Relaxed surfaces of TiV2B4 (Immm)

Miller indices refer to the conventional cell with roughly a = 3.0 Å, b = 3.1 Å, c = 13.3 Å. A slab's termination, or an adsorbate's site, needn't be the most stable one. Unless it was free, the lattice is the bulk crystal's, which may come from another functional.

A (001) slab (8 B, 2 Ti and 4 V atoms), relaxed in r2SCAN:
14
Lattice="2.9904 0 0 0 3.0967 0 0 0 26.3124" pbc="T T F"
V 1.495 0 7.432
B 0 1.548 8.003
B 1.495 1.548 8.942
Ti 0 0 9.855
B 1.495 1.548 10.732
B 0 1.548 11.673
V 1.495 0 12.323
V 0 1.548 13.989
B 1.495 0 14.639
B 0 0 15.581
Ti 1.495 1.548 16.458
B 0 0 17.37
B 1.495 0 18.31
V 0 1.548 18.88

A (001) slab with O added as an adsorbate (32 B, 1 O, 8 Ti and 16 V atoms), relaxed in r2SCAN with the first 28 atoms held:
57
Lattice="0 6.1935 0 -5.9809 -3.0967 0 0 0 26.3124" pbc="T T F"
V -4.486 0 6.182
V -1.495 0 6.182
V -4.486 3.097 6.182
V -1.495 3.097 6.182
B -2.99 -1.548 6.753
B -2.99 1.548 6.753
B 0 1.548 6.753
B 0 4.645 6.753
B -4.486 -1.548 7.692
B -4.486 1.548 7.692
B -1.495 1.548 7.692
B -1.495 4.645 7.692
Ti -2.99 0 8.605
Ti 0 0 8.605
Ti -2.99 3.097 8.605
Ti 0 3.097 8.605
B -4.486 -1.548 9.482
B -4.486 1.548 9.482
B -1.495 1.548 9.482
B -1.495 4.645 9.482
B -2.99 -1.548 10.423
B -2.99 1.548 10.423
B 0 1.548 10.423
B 0 4.645 10.423
V -4.486 0 11.073
V -1.495 0 11.073
V -4.486 3.097 11.073
V -1.495 3.097 11.073
V -5.979 1.548 12.732
V -2.992 1.548 12.732
V -0.007 1.548 12.738
V -2.983 4.645 12.738
B -4.486 -0.005 13.392
B -1.495 0 13.396
B -4.486 3.101 13.392
B -1.495 3.097 13.396
B -2.983 -0.001 14.332
B -0.008 0.001 14.332
B -2.983 3.098 14.332
B -0.008 3.095 14.332
Ti -4.486 -1.548 15.205
Ti -4.486 1.548 15.191
Ti -1.491 1.548 15.239
Ti -1.499 4.645 15.239
B -2.98 0.002 16.123
B -0.01 -0.002 16.123
B -2.98 3.095 16.123
B -0.01 3.099 16.123
B -4.486 0.058 16.952
B -4.486 3.039 16.952
B -1.495 0 17.107
B -1.495 3.097 17.107
V -5.946 1.548 17.617
V -3.025 1.548 17.617
V -5.793 -1.548 17.775
V -3.178 -1.548 17.775
O -4.485 -1.548 19.067

A (001) slab with O added as an adsorbate (32 B, 1 O, 8 Ti and 16 V atoms), relaxed in r2SCAN with the first 28 atoms held:
57
Lattice="0 6.1935 0 -5.9809 -3.0967 0 0 0 26.3124" pbc="T T F"
V -4.486 0 6.182
V -1.495 0 6.182
V -4.486 3.097 6.182
V -1.495 3.097 6.182
B -2.99 -1.548 6.753
B -2.99 1.548 6.753
B 0 1.548 6.753
B 0 4.645 6.753
B -4.486 -1.548 7.692
B -4.486 1.548 7.692
B -1.495 1.548 7.692
B -1.495 4.645 7.692
Ti -2.99 0 8.605
Ti 0 0 8.605
Ti -2.99 3.097 8.605
Ti 0 3.097 8.605
B -4.486 -1.548 9.482
B -4.486 1.548 9.482
B -1.495 1.548 9.482
B -1.495 4.645 9.482
B -2.99 -1.548 10.423
B -2.99 1.548 10.423
B 0 1.548 10.423
B 0 4.645 10.423
V -4.486 0 11.073
V -1.495 0 11.073
V -4.486 3.097 11.073
V -1.495 3.097 11.073
V -5.979 -1.546 12.738
V -5.979 1.546 12.738
V -2.992 1.551 12.738
V -2.992 4.643 12.738
B -4.488 0 13.394
B -1.495 0 13.385
B -4.484 3.097 13.394
B -1.495 3.097 13.393
B -5.976 0 14.341
B -2.993 0 14.325
B -5.978 3.097 14.325
B -2.995 3.097 14.341
Ti -4.486 -1.548 15.228
Ti -4.486 1.548 15.228
Ti -1.495 1.56 15.198
Ti -1.495 4.634 15.198
B -5.977 0 16.148
B -3.016 0 16.083
B -5.955 3.097 16.083
B -2.994 3.097 16.148
B -1.495 0 16.881
B -4.491 0 17.117
B -4.48 3.097 17.117
B -1.495 3.097 17.066
V -2.961 -1.495 17.644
V -2.961 1.495 17.644
V -0.03 1.495 17.644
V -0.03 4.698 17.644
O -1.495 0 18.369

A (001) slab with O added as an adsorbate (32 B, 1 O, 8 Ti and 16 V atoms), relaxed in r2SCAN with the first 28 atoms held:
57
Lattice="0 6.1935 0 -5.9809 -3.0967 0 0 0 26.3124" pbc="T T F"
V -4.486 0 6.182
V -1.495 0 6.182
V -4.486 3.097 6.182
V -1.495 3.097 6.182
B -2.99 -1.548 6.753
B -2.99 1.548 6.753
B 0 1.548 6.753
B 0 4.645 6.753
B -4.486 -1.548 7.692
B -4.486 1.548 7.692
B -1.495 1.548 7.692
B -1.495 4.645 7.692
Ti -2.99 0 8.605
Ti 0 0 8.605
Ti -2.99 3.097 8.605
Ti 0 3.097 8.605
B -4.486 -1.548 9.482
B -4.486 1.548 9.482
B -1.495 1.548 9.482
B -1.495 4.645 9.482
B -2.99 -1.548 10.423
B -2.99 1.548 10.423
B 0 1.548 10.423
B 0 4.645 10.423
V -4.486 0 11.073
V -1.495 0 11.073
V -4.486 3.097 11.073
V -1.495 3.097 11.073
V -2.996 1.548 12.739
V 0 1.548 12.743
V -2.985 4.645 12.739
V 0 4.645 12.734
B -4.487 -0.002 13.392
B -1.494 0.002 13.393
B -4.487 3.099 13.392
B -1.494 3.094 13.393
B -2.991 0 14.328
B -2.991 3.097 14.328
B 0 3.097 14.332
B 0 6.193 14.332
Ti -4.489 -1.548 15.218
Ti -4.486 1.548 15.209
Ti -1.492 1.548 15.218
Ti -1.496 4.645 15.21
B -2.989 0.001 16.109
B -2.989 3.096 16.109
B -0.002 3.11 16.127
B -0.002 6.18 16.127
B -4.477 0.012 17.048
B -4.477 3.085 17.048
B -1.505 -0.012 17.053
B -1.505 3.109 17.053
V -2.998 -1.548 17.608
V -2.985 1.548 17.607
V 0 4.645 17.616
V -0.001 1.548 17.879
O -0.005 1.548 19.491
